Relaxed structures: amorphous Sn40Al24Zr23In13 oxide

A learned potential made each cell by melting and quenching, and DFT then relaxed it at 0 K.

A cell of the glass, with its volume free (Al9In5O65Sn14Zr8), relaxed in r2SCAN+rVV10:
101
Lattice="10.7572 0 0 0 10.7572 0 0 0 10.7572" pbc="T T T"
Sn 6.819 1.992 0.014
O 4.826 8.276 0.138
Zr 0.412 8.935 0.093
O 1.749 2.299 0.306
O 4.098 3.927 0.345
O 2.282 8.122 0.479
O 7.343 7.795 0.617
O 9.808 3.143 0.906
O 5.728 5.576 1.041
Al 7.847 9.427 0.995
O 0.593 0.136 1.171
In 10.534 5.839 1.242
O 3.622 10.48 1.198
O 6.87 0.191 1.315
O 8.501 5.427 1.546
O 6.776 3.04 1.676
Al 7.1 6.429 1.669
Sn 3.802 8.548 1.876
Zr 2.438 1.268 2.006
O 0.008 7.835 2.026
Zr 4.318 4.607 2.244
Sn 8.559 3.587 2.412
O 3.885 2.61 2.539
O 3.96 6.678 2.603
O 8.585 9.462 2.628
O 10.487 4.89 3.135
O 5.751 9.269 3.142
O 8.702 1.674 3.17
Sn 7.203 0.13 3.33
O 1.074 2.326 3.262
O 2.493 4.86 3.434
O 6.767 6.592 3.466
O 2.769 8.727 3.563
Zr 10.269 8.705 3.665
O 3.365 0.758 3.816
Al 1.062 3.966 3.862
O 5.252 4.058 4.012
O 0.723 10.286 4.103
In 10.367 1.245 4.237
Al 4.564 2.18 4.224
O 8.229 4.338 4.285
Al 6.132 8.018 4.285
Zr 2.816 6.72 4.404
O 6.235 1.426 4.534
O 0.735 7.137 4.725
O 8.962 7.666 4.819
Sn 6.533 5.152 5.049
Sn 2.595 10.173 5.017
O 8.417 10.493 5.032
Zr 9.76 5.692 5.152
O 4.82 7.163 5.181
O 0.249 4.041 5.455
O 3.957 2.484 5.871
O 6.648 8.657 5.893
O 4.44 10.325 5.902
O 2.64 5.783 6.126
O 2.629 8.403 6.133
O 10.162 1.466 6.24
Zr 7.636 1.306 6.325
O 7.978 5.844 6.358
Sn 8.568 8.764 6.522
O 10.658 9.038 6.531
Al 1.093 7.551 6.642
O 2.039 0.489 6.66
O 5.766 4.605 6.83
Sn 4.698 8.578 6.752
O 8.216 3.092 6.972
In 3.664 4.317 7.05
O 10.49 6.386 6.962
In 10.435 3.244 7.39
Sn 0.271 0.084 7.517
O 6.141 1.012 7.473
Zr 4.114 1.109 7.482
O 8.754 10.634 7.594
Sn 7.496 4.686 8.075
O 1.351 4.292 8.239
O 3.415 2.723 8.449
O 1.635 7.305 8.371
O 5.176 7.752 8.417
O 8.168 8.322 8.432
O 3.838 10.064 8.551
O 0.17 1.714 8.788
O 9.423 4.598 8.762
Sn 0.237 5.901 8.91
O 3.918 5.343 9.128
O 0.667 9.861 9.169
Al 8.304 10.183 9.235
O 6.708 6.017 9.383
O 6.504 3.576 9.527
In 3.335 7.334 9.538
Al 6.767 7.794 9.511
O 6.704 9.688 9.816
O 8.469 1.214 9.93
Sn 2.493 3.771 9.908
O 5.081 1.368 10.089
Al 5.422 4.893 10.162
O 10.257 7.131 10.29
Sn 4.805 10.224 10.279
Sn 10.489 1.554 10.737
O 1.3 5.242 10.681
O 9.206 9.693 10.684

A cell of the glass, with its volume free (Al8In4O62Sn14Zr8), relaxed in r2SCAN+rVV10:
96
Lattice="10.7024 0 0 0 10.7024 0 0 0 10.7024" pbc="T T T"
O 3.267 1.194 0.109
Zr 9.369 0.181 0.304
Sn 2.148 10.274 0.285
O 0.969 5.471 0.463
O 6.802 7.905 0.584
O 1.578 8.374 0.721
Al 3.339 2.846 0.768
Sn 0.233 3.709 0.77
O 0.513 0.415 0.989
Sn 0.065 7.113 1.024
O 9.135 8.885 1.039
O 4.03 6.754 1.13
O 5.739 0.763 1.271
O 7.232 4.262 1.256
O 3.71 9.374 1.344
O 8.363 1.497 1.433
Al 6.626 2.372 1.371
O 4.861 3.435 1.488
Zr 5.473 5.321 1.604
O 1.913 2.986 1.812
Al 2.944 7.853 2.027
Sn 7.767 7.969 2.379
O 10.008 3.444 2.452
O 9.473 6.754 2.527
O 1.548 6.965 2.707
Zr 4.715 10.54 2.75
O 3.931 1.722 2.872
O 6.394 6.554 3.007
O 6.481 9.373 3.024
O 6.821 2.604 3.233
Zr 8.828 2.2 3.38
O 3.913 8.115 3.643
O 2.565 10.524 3.643
Zr 2.026 1.843 3.669
O 4.238 5.116 3.731
O 8.556 0.216 4.068
In 4.938 3.094 4.08
In 2.041 5.602 4.083
Al 10.022 7.265 4.199
O 0.289 8.77 4.281
O 0.109 1.364 4.412
O 8.468 8.178 4.365
O 1.512 3.712 4.501
Sn 5.139 6.768 4.637
O 5.513 0.223 4.798
Sn 7.136 9.71 4.93
O 8.948 3.387 5.139
O 10.679 5.888 5.069
In 2.343 9.052 5.061
Sn 10.149 10.341 5.207
O 3.297 2.084 5.31
O 7.027 5.576 5.493
O 2.5 7.033 5.58
O 6.134 8.183 5.784
Zr 0.088 3.94 5.922
O 5.754 2.806 5.985
Sn 4.579 1.028 6.428
Sn 7.401 3.796 6.372
O 8.474 10.199 6.521
O 4.744 6.164 6.622
O 0.738 9.825 6.625
O 3.643 9.832 6.625
O 2.148 4.552 7.217
Sn 6.747 6.732 7.152
O 0.583 2.487 7.307
Sn 2.797 6.367 7.406
O 8.389 2.56 7.612
O 10.04 4.705 7.725
O 6.056 0.585 7.765
O 8.654 7.269 7.75
O 0.853 7.266 8.036
Sn 7.999 0.647 8.124
O 3.671 1.541 8.15
O 7.066 4.887 8.059
Al 0.565 9.066 8.206
Al 3.493 9.388 8.293
Al 10.051 6.331 8.365
Sn 2.313 2.961 8.482
Al 9.991 2.919 8.651
O 3.548 7.621 8.699
O 6.374 7.857 8.731
O 1.944 9.853 9.016
O 9.573 1.207 9.238
O 9.928 9.332 9.256
O 4.582 9.672 9.606
Zr 8.197 8.284 9.675
In 5.208 0.916 9.827
O 0.768 2.822 9.774
O 7.571 10.28 9.797
O 3.346 3.759 9.956
Sn 7.303 4.305 9.96
O 9.24 3.819 10.083
O 9.539 6.711 10.084
O 6.569 2.457 10.159
O 5.774 5.683 10.291
Zr 5.013 7.737 10.29

A cell of the glass, with its volume free (Al9In5O65Sn14Zr8), relaxed in r2SCAN+rVV10:
101
Lattice="10.793 0 0 0 10.793 0 0 0 10.793" pbc="T T T"
O 10.234 3.52 0.222
In 7.112 6.826 0.411
O 3.674 2.889 0.486
O 4.058 9.153 0.569
O 9.825 9.556 0.572
O 10.071 6.314 0.731
O 7.069 1.519 0.777
O 3.676 5.999 0.785
O 1.531 7.681 1
O 6.748 8.981 0.954
Zr 8.305 3.113 1.106
Zr 8.064 10.537 1.148
O 7.194 4.786 1.169
Al 10.682 4.812 1.43
O 1.615 4.634 1.546
O 9.557 1.264 1.63
O 1.393 1.745 1.749
Sn 10.508 8.113 1.838
O 5.968 6.695 2.164
Zr 3.346 2.167 2.413
Sn 2.526 6.341 2.383
In 5.268 8.625 2.355
O 0.969 9.808 2.44
O 9.554 4.201 2.58
O 3.809 0.25 2.765
O 8.777 8.227 2.791
O 4.471 3.851 2.963
Sn 6.237 4.93 3.039
O 0.467 6.639 3.048
Sn 0.089 0.807 3.082
O 3.421 8.034 3.096
O 7.385 10.614 3.089
O 7.386 2.981 3.161
Sn 2.653 9.735 3.814
O 10.767 2.469 4.247
O 6.146 8.552 4.22
Sn 7 1.315 4.282
O 2.633 2.619 4.328
O 2.394 5.638 4.338
O 9.676 10.523 4.391
Zr 9.186 3.818 4.503
O 7.75 5.319 4.463
Zr 8.236 8.953 4.538
O 1.488 0.386 4.695
O 5.206 5.477 4.762
O 5.272 1.956 4.942
Sn 3.679 4.191 4.99
O 1.481 8.566 4.964
Sn 0.631 6.72 5.05
Al 1.265 2.161 5.486
O 8.347 2.163 5.532
O 9.903 8.078 5.49
O 3.826 9.882 5.544
O 10.334 5.089 5.627
O 6.633 10.721 5.83
Zr 0.167 9.915 5.947
In 6.674 6.094 6.112
Sn 5.576 8.912 6.116
O 7.396 8.02 6.331
O 1.711 3.596 6.505
O 0.256 1.154 6.628
O 4.589 3.544 6.666
Zr 5.386 1.454 6.88
O 1.284 6.517 6.967
O 4.857 7.144 6.979
O 9.292 10.107 7.239
Al 3.234 10.197 7.19
Sn 9.179 1.354 7.41
O 1.685 9.455 7.446
O 3.386 1.109 7.597
O 9.568 3.305 7.632
Sn 0.432 4.664 7.589
O 6.825 4.824 7.809
O 4.905 9.849 7.829
O 7.178 1.534 7.93
Al 1.529 7.797 8.107
Al 5.194 4.203 8.15
Al 8.34 4.222 8.546
O 9.534 5.535 8.527
Al 4.421 6.932 8.681
O 5.221 2.663 8.931
O 4.028 5.22 8.95
O 2.995 7.913 9.081
In 9.288 9.454 9.242
O 0.248 8.115 9.255
O 9.983 0.907 9.375
O 1.116 5.533 9.409
O 1.821 2.924 9.536
Sn 3.489 1.663 9.621
Al 6.689 1.613 9.744
O 5.753 7.395 9.665
O 7.782 3.189 9.849
Al 10.125 6.631 9.776
O 7.548 10.554 9.827
O 8.548 7.54 9.869
In 5.695 9.448 9.88
O 5.107 0.606 10.085
O 1.998 0.32 10.24
Sn 2.658 4.658 10.506
Sn 0.445 1.774 10.655
Zr 2.308 9.102 10.694

A cell of the glass, with its volume free (Al8In4O62Sn14Zr8), relaxed in r2SCAN+rVV10:
96
Lattice="10.6125 0 0 0 10.6125 0 0 0 10.6125" pbc="T T T"
O 9.313 4.357 0.14
O 8.493 9.958 0.116
O 2.899 10.211 0.308
Al 9.91 0.256 0.51
Sn 3.111 3.803 0.491
O 6.142 6.626 0.517
Sn 7.694 2.941 0.658
Sn 4.746 0.345 0.849
O 9.422 1.926 0.939
Zr 7.495 8.174 0.887
O 1.301 3.286 1.239
O 5.947 9.372 1.335
Sn 9.843 5.825 1.386
Zr 1.963 8.632 1.351
O 6.395 1.609 1.463
O 0.175 9.915 1.67
O 4.222 4.253 2.038
O 8.21 6.561 2.212
O 0.763 6.789 2.172
O 3.651 8.176 2.226
In 6.187 5.609 2.36
O 7.404 3.825 2.577
O 4.473 0.466 2.802
Al 0.745 2.991 2.889
O 10.134 4.293 2.906
O 8.212 0.086 3.235
O 6.608 7.998 3.346
Sn 4.975 9.171 3.326
Zr 6.53 1.353 3.564
O 1.451 8.926 3.621
Zr 10.079 10.247 3.593
O 0.164 1.577 3.735
O 2.102 3.152 3.993
Sn 3.75 4.218 3.996
O 4.994 5.843 3.978
O 9.571 8.198 4.118
Sn 8.683 3.999 4.252
O 2.497 5.978 4.338
Sn 0.771 7.048 4.256
O 5.115 2.752 4.602
Sn 7.837 7.574 4.837
O 5.895 10.463 4.78
O 7.806 2.273 4.866
O 7.673 5.563 4.991
O 3.918 8.799 5.09
Al 2.058 9.486 5.209
O 10.274 5.768 5.26
O 2.838 0.448 5.4
Zr 3.906 6.791 5.579
O 0.296 10.174 5.551
In 1.393 1.965 5.684
O 9.76 3.25 5.853
O 4.093 4.591 6.006
O 1.734 7.893 6.041
O 6.009 7.038 6.099
Al 5.347 3.237 6.346
Zr 4.629 0.081 6.483
O 1.627 3.912 6.755
O 6.953 3.892 6.752
Al 7.074 5.599 6.826
O 8.152 8.042 6.802
O 6.066 1.607 6.957
Sn 10.446 4.793 7.024
Zr 8.24 2.317 7.091
Al 10.386 10.375 7.211
O 8.736 0.344 7.391
O 5.746 9.435 7.522
O 0.941 1.045 7.558
O 3.295 6.545 7.593
O 8.677 5.659 7.669
Al 6.476 7.898 7.686
O 3.659 1.495 7.761
O 2.859 9.574 7.943
Sn 3.052 4.582 7.984
O 4.84 3.796 8.062
Sn 1.832 7.854 8.209
O 10.583 8.928 8.225
O 9.796 3.235 8.305
O 6.199 6.211 8.334
O 0.486 6.285 8.254
Sn 9.284 7.376 8.574
Zr 2.427 0.607 9.033
In 7.376 10.408 8.973
In 5.47 2.243 9.127
O 7.453 8.264 9.214
O 7.617 2.012 9.272
O 1.874 3.617 9.42
O 5.459 0.238 9.628
Al 5.612 5.532 9.832
O 3.826 5.263 9.93
O 0.544 0.95 10.043
Sn 0.05 2.93 10.092
O 1.818 7.775 10.194
O 3.785 2.019 10.537
O 6.213 3.987 10.453
O 9.345 7.205 10.581

A cell of the glass, with its volume free (Al9In5O65Sn14Zr8), relaxed in r2SCAN+rVV10:
101
Lattice="10.7481 0 0 0 10.7481 0 0 0 10.7481" pbc="T T T"
Sn 4.062 0.841 0.131
O 6.459 7.603 0.088
O 7.48 2.599 0.232
O 0.479 9.694 0.364
O 9.267 7.786 0.451
O 2.036 1.582 0.591
Al 7.652 0.866 0.71
Zr 2.766 5.726 0.69
O 3.406 7.656 0.781
Sn 8.681 4.048 0.908
O 3.05 10.093 1.013
O 8.174 9.935 1.133
O 6.709 4.84 1.161
O 10.005 5.549 1.166
O 1.559 4.008 1.441
Al 1.318 0.18 1.652
Sn 0.24 8.042 1.721
O 5.619 9.848 1.725
Zr 7.165 8.238 1.762
Al 4.18 8.775 1.908
O 4.586 1.62 1.955
O 3.946 4.847 2.159
O 1.466 6.593 2.426
O 10.432 0.762 2.464
O 7.336 1.142 2.465
O 5.288 7.496 2.649
In 3.099 2.952 2.673
Al 5.72 0.543 2.801
O 9.644 3.485 2.756
Sn 0.297 5.019 2.846
Sn 5.753 5.55 2.793
O 1.352 9.391 2.801
O 7.639 6.529 2.941
O 9.525 8.482 3.07
O 1.974 1.114 3.285
In 8.766 10.508 3.32
O 3.976 9.403 3.608
O 7.207 9.155 3.871
Zr 10.727 2.121 3.977
O 1.401 3.74 3.987
O 10.199 6.052 4.385
Zr 2.281 10.171 4.407
O 5.544 0.433 4.598
O 5.616 4.914 4.575
Zr 8.498 7.339 4.556
O 3.745 2.83 4.723
O 9.106 1.144 4.923
Sn 5.423 8.989 4.986
O 6.508 7.416 5.545
Al 2.312 3.429 5.632
O 9.807 3.604 5.688
O 0.791 10.228 5.671
O 1.147 2.056 5.767
O 3.393 8.373 5.835
Zr 4.868 1.746 6.005
O 6.563 3.016 6.033
O 8.975 8.851 6.058
O 1.692 4.991 6.241
Sn 8.396 2.392 6.282
O 8.463 6.109 6.343
O 3.367 0.183 6.36
Sn 10.401 5.453 6.385
In 6.228 5.353 6.466
O 0.731 7.361 6.582
Sn 2.658 6.723 6.792
O 4.112 5.363 7.089
Sn 10.667 9.174 7.103
O 5.473 9.396 7.095
O 3.208 2.698 7.2
Zr 1.58 1.014 7.398
In 7.562 8.082 7.431
Al 3.615 9.381 7.485
O 5.982 1.135 7.748
O 10.289 0.385 7.881
O 1.769 9.753 8.113
O 6.414 6.62 8.17
O 8.478 2.444 8.263
O 10.632 5.265 8.338
O 3.274 7.769 8.386
O 5.996 4.163 8.578
Zr 3.774 4.1 8.707
O 9.828 8.199 8.706
Al 5.935 10.329 8.683
O 7.532 9.561 8.887
O 0.985 2.131 8.971
Al 9.942 1.818 9.176
Sn 6.563 2.395 9.214
O 4.148 10.226 9.166
O 4.46 2.472 9.797
O 2.158 4.398 9.834
O 8.321 5.243 9.927
Sn 10.047 6.328 9.867
Sn 6.367 5.827 9.996
In 2.345 8.768 10.032
Sn 9.226 9.538 10.135
O 4.396 5.475 10.18
O 6.204 0.583 10.304
O 9.086 0.746 10.285
Al 1.198 3.051 10.61
O 10.156 3.099 10.551
O 1.083 7.039 10.575

A cell of the glass, with its volume free (Al8In4O64Sn14Zr9), relaxed in r2SCAN+rVV10:
99
Lattice="10.7137 0 0 0 10.7137 0 0 0 10.7137" pbc="T T T"
O 0.141 5.248 0.008
O 5.907 0.952 0.466
Sn 4.04 4.353 0.547
O 10.48 9.447 0.601
Sn 1.796 8.815 0.717
Sn 6.97 9.848 0.683
O 0.355 1.911 0.934
Al 4.599 7.942 0.857
Sn 2.238 1.3 1.121
Sn 9.9 0.428 1.495
O 4.782 6.203 1.499
O 7.488 5.381 1.587
O 7.295 2.57 1.81
O 2.293 4.762 1.81
Sn 0.374 5.314 1.912
O 1.03 7.341 1.866
O 3.466 8.785 2.027
Al 5.525 1.888 2.051
O 5.979 8.502 2.077
O 3.857 0.949 2.246
O 4.75 3.484 2.171
O 1.259 10.451 2.248
O 8.22 10.316 2.323
O 9.799 3.906 2.564
Al 7.96 3.923 2.755
Sn 6.439 6.562 2.851
In 3.36 5.633 3.31
O 6.032 0.678 3.353
Zr 4.445 9.986 3.365
O 9.939 0.977 3.612
O 10.239 6.369 3.584
Al 0.737 7.639 3.561
O 1.53 1.978 3.931
O 7.784 7.599 3.945
O 7.497 5.134 4.026
Sn 7.892 0.732 4.131
Sn 1.085 0.073 4.263
O 8.216 2.762 4.25
Sn 10.386 3.059 4.339
O 5.007 6.477 4.265
O 1.289 4.323 4.445
O 2.141 7.004 4.41
O 0.059 9.025 4.351
O 2.809 9.823 4.57
O 3.787 4.206 4.742
Al 8.84 6.157 4.704
Al 2.67 2.871 5.003
O 5.23 9.115 5.118
O 3.928 1.596 5.314
O 9.618 4.701 5.566
Sn 6.976 8.301 5.625
O 8.374 9.959 5.56
In 3.214 8.286 5.942
O 7.006 1.25 6.015
In 1.072 5.666 6.011
O 9.802 2.121 6.145
Zr 4.906 5.187 6.098
O 8.966 7.342 6.149
O 0.683 0.064 6.313
O 6.178 3.61 6.254
Sn 10.244 8.961 6.337
O 1.763 2.784 6.545
Zr 8.096 3.335 6.518
O 6.408 6.533 6.539
O 3.317 6.299 6.807
O 1.054 7.714 6.771
Zr 4.97 1.922 6.881
Al 0.487 1.716 7.114
O 4.091 3.755 7.428
Zr 7.653 0.114 7.573
O 7.061 8.806 7.588
O 8.31 4.821 7.866
O 3.457 8.645 7.974
O 1.144 5.193 8.061
O 9.576 9.783 8.078
O 5.772 0.377 8.155
O 3.393 1.42 8.257
O 7.868 2.069 8.347
Zr 7.533 6.871 8.287
O 0.352 2.675 8.64
Zr 2.498 3.285 8.58
Zr 2.479 6.902 8.732
O 9.449 6.721 8.961
Zr 10.054 4.593 9.089
In 4.077 10.277 9.131
O 3.234 5.089 9.58
O 1.022 8.091 9.595
O 6.417 6.251 9.709
Sn 9.824 8.56 9.683
O 7.936 8.504 10.247
O 5.847 3.705 10.332
O 8.484 3.919 10.349
Sn 7.358 2.224 10.391
O 3.209 7.572 10.529
O 5.3 9.158 10.45
O 2.475 10.496 10.525
O 8.493 0.542 10.599
O 2.932 2.732 10.621
Al 7.06 4.965 10.653
